Relaxed structures from a DFT study of interstitial B in SiGe (F-43m)

They can include metastable forms and reference structures, such as a clean host or a free molecule. Learned potentials proposed many of the starting structures, and made any amorphous part.

A periodic cell (BGe108Si108, charge -1), relaxed in HSE06:
217
Lattice="-0.0001 0 -16.6403 16.6402 0 0.0001 0 -16.6402 0" pbc="T T T"
Ge 2.746 -13.867 -16.614
Ge 13.876 -13.873 -16.632
Ge 16.633 -11.09 -16.635
Ge 5.551 -5.55 -16.633
Ge 2.779 -2.777 -16.635
Ge 13.862 -2.777 -16.636
Ge 0.006 -0.007 -16.616
Si 6.936 -15.254 -15.254
Si 12.476 -15.254 -15.253
Si 4.166 -12.482 -15.258
Si 9.705 -12.481 -15.254
Si 15.245 -12.478 -15.254
Si 1.388 -9.705 -15.254
Si 6.936 -9.704 -15.256
Si 12.469 -9.707 -15.261
Si 4.16 -6.931 -15.252
Si 9.7 -6.95 -15.27
Si 15.252 -6.934 -15.255
Si 1.386 -4.16 -15.251
Si 12.474 -4.163 -15.251
Si 4.168 -1.389 -15.25
Si 9.703 -1.386 -15.255
Si 1.384 -15.258 -15.23
Si 6.935 -4.157 -15.249
Si 15.247 -1.39 -15.245
Ge 5.552 -13.865 -13.864
Ge 11.089 -13.868 -13.863
Ge 16.626 -13.866 -13.881
Ge 2.78 -11.091 -13.875
Ge 8.32 -11.092 -13.866
Ge 13.854 -11.092 -13.87
Ge 0 -8.318 -13.868
Ge 5.551 -8.312 -13.871
Ge 11.088 -8.32 -13.87
Ge 8.323 -5.552 -13.873
Ge 2.775 -5.543 -13.864
Ge 13.867 -5.546 -13.867
Ge 0.002 -2.772 -13.862
Ge 5.555 -2.767 -13.856
Ge 11.088 -2.775 -13.867
Ge 2.79 0 -13.856
Ge 8.321 0.001 -13.861
Ge 13.858 -0.004 -13.864
Si 4.175 -15.253 -12.467
Si 9.708 -15.255 -12.47
Si 15.264 -15.258 -12.496
Si 1.365 -12.475 -12.515
Si 6.937 -12.478 -12.475
Si 12.475 -12.48 -12.477
Si 4.165 -9.698 -12.489
Si 9.706 -9.706 -12.476
Si 15.245 -9.703 -12.487
Si 1.386 -6.93 -12.481
Si 6.935 -6.928 -12.479
Si 12.474 -6.93 -12.484
Si 4.164 -4.156 -12.477
Si 9.698 -4.155 -12.476
Si 15.253 -4.158 -12.479
Si 1.397 -1.387 -12.478
Si 6.94 -1.381 -12.462
Si 12.469 -1.387 -12.477
Ge 5.578 -16.62 -11.061
Ge 2.727 -13.869 -11.141
Ge 8.318 -13.87 -11.085
Ge 13.896 -13.865 -11.121
Ge 0.003 -11.086 -11.11
Ge 5.539 -11.088 -11.101
Ge 11.088 -11.094 -11.082
Ge 2.779 -8.314 -11.098
Ge 8.313 -8.323 -11.09
Ge 13.862 -8.315 -11.098
Ge 0.002 -5.541 -11.093
Ge 5.555 -5.535 -11.089
Ge 11.088 -5.546 -11.096
Ge 2.787 -2.765 -11.086
Ge 13.86 -2.775 -11.096
Ge 8.342 -2.75 -11.07
Ge 0.002 -0.004 -11.099
Ge 11.081 -0.016 -11.083
Si 12.528 -15.27 -9.762
Si 4.072 -12.454 -9.783
Si 1.385 -15.257 -9.712
Si 9.71 -12.491 -9.693
Si 15.269 -12.477 -9.721
Si 1.375 -9.689 -9.717
Si 6.937 -9.72 -9.697
Si 12.484 -9.704 -9.706
Si 4.168 -6.929 -9.71
Si 9.703 -6.934 -9.707
Si 15.247 -6.924 -9.711
Si 1.397 -4.157 -9.708
Si 12.469 -4.156 -9.708
Si 6.94 -4.141 -9.702
Si 4.174 -1.375 -9.696
Si 15.259 -1.395 -9.716
Si 6.938 -15.211 -9.649
Si 9.663 -1.322 -9.642
Ge 5.442 -13.807 -8.402
Ge 11.226 -13.832 -8.394
Ge 2.777 -16.632 -8.313
Ge 0.004 -13.866 -8.325
Ge 2.749 -11.076 -8.334
Ge 8.309 -11.113 -8.291
Ge 13.908 -11.069 -8.334
Ge 0.006 -8.295 -8.328
Ge 5.546 -8.321 -8.319
Ge 11.088 -8.324 -8.319
Ge 2.79 -5.535 -8.321
Ge 8.321 -5.541 -8.32
Ge 13.858 -5.543 -8.325
Ge 0.002 -2.778 -8.325
Ge 11.082 -2.762 -8.337
Ge 5.578 -2.74 -8.3
Ge 13.88 -0.008 -8.328
Ge 8.35 -16.458 -8.139
Si 12.539 -12.452 -6.952
Si 6.727 -12.374 -6.991
Si 15.262 -15.257 -6.938
Si 4.174 -15.248 -6.929
Si 10.025 -15.181 -6.861
Si 1.386 -12.477 -6.936
Si 4.11 -9.667 -6.94
Si 9.712 -9.715 -6.924
Si 15.276 -9.686 -6.938
Si 1.384 -6.908 -6.939
Si 6.936 -6.933 -6.935
Si 12.476 -6.932 -6.935
Si 15.264 -4.175 -6.939
Si 4.175 -4.146 -6.934
Si 9.708 -4.15 -6.936
Si 1.385 -1.391 -6.938
Si 12.53 -1.443 -6.95
Si 6.938 -1.328 -6.892
Ge 7.44 -14.437 -6.121
Ge 2.771 -13.87 -5.551
B 9.303 -13.893 -5.574
Ge 11.157 -11.07 -5.564
Ge 13.876 -8.311 -5.553
Ge 8.318 -2.764 -5.551
Ge 13.883 -13.868 -5.548
Ge 0.004 -11.088 -5.547
Ge 5.468 -11.016 -5.527
Ge 2.745 -8.292 -5.548
Ge 8.321 -8.323 -5.547
Ge 16.626 -5.56 -5.547
Ge 5.552 -5.543 -5.546
Ge 11.089 -5.543 -5.549
Ge 2.727 -2.82 -5.55
Ge 13.897 -2.801 -5.545
Ge 5.442 -0.08 -5.487
Ge 11.227 -0.074 -5.513
Ge 0.005 -0.005 -5.547
Si 1.386 -15.255 -4.157
Si 9.834 -12.566 -4.247
Si 4.136 -12.47 -4.151
Si 15.261 -12.478 -4.159
Si 1.38 -9.696 -4.157
Si 6.937 -9.715 -4.162
Si 12.503 -9.689 -4.162
Si 4.166 -6.937 -4.163
Si 9.705 -6.933 -4.161
Si 15.245 -6.933 -4.159
Si 1.366 -4.194 -4.156
Si 6.937 -4.154 -4.159
Si 12.476 -4.156 -4.16
Si 9.711 -1.372 -4.172
Si 15.269 -1.4 -4.157
Si 6.731 -15.31 -4.057
Si 12.539 -15.271 -4.132
Si 4.072 -1.462 -4.135
Ge 8.337 -11.193 -2.874
Ge 8.31 -16.611 -2.794
Ge 0.004 -13.866 -2.768
Ge 11.156 -13.883 -2.751
Ge 2.759 -11.085 -2.766
Ge 13.873 -11.092 -2.772
Ge 5.556 -8.325 -2.772
Ge 11.087 -8.331 -2.779
Ge 16.634 -8.314 -2.77
Ge 2.78 -5.554 -2.772
Ge 8.32 -5.545 -2.772
Ge 13.855 -5.549 -2.772
Ge 0.003 -2.789 -2.766
Ge 5.539 -2.78 -2.769
Ge 11.088 -2.761 -2.774
Ge 2.749 -0.013 -2.757
Ge 13.908 -0.013 -2.75
Ge 5.47 -13.846 -2.699
Si 15.276 -15.257 -1.367
Si 9.712 -15.244 -1.396
Si 1.38 -12.476 -1.376
Si 6.938 -12.481 -1.396
Si 12.503 -12.481 -1.369
Si 9.689 -9.764 -1.445
Si 4.162 -9.706 -1.387
Si 15.252 -9.703 -1.384
Si 1.388 -6.933 -1.386
Si 6.936 -6.935 -1.385
Si 12.469 -6.94 -1.387
Si 4.165 -4.168 -1.379
Si 9.706 -4.156 -1.386
Si 15.245 -4.166 -1.384
Si 1.376 -1.396 -1.37
Si 6.937 -1.376 -1.401
Si 12.484 -1.385 -1.384
Si 4.112 -15.259 -1.349
Ge 5.546 -16.638 -0.003
Ge 11.089 -16.639 -0.005
Ge 8.321 -13.867 -0.004
Ge 5.556 -11.091 -0.006
Ge 11.087 -11.098 -0.011
Ge 8.327 -8.351 -0.032
Ge 2.775 -8.319 0.001
Ge 13.861 -8.319 0
Ge 0 -5.547 0.001
Ge 11.089 -5.549 -0.001
Ge 8.313 -2.769 -0.004
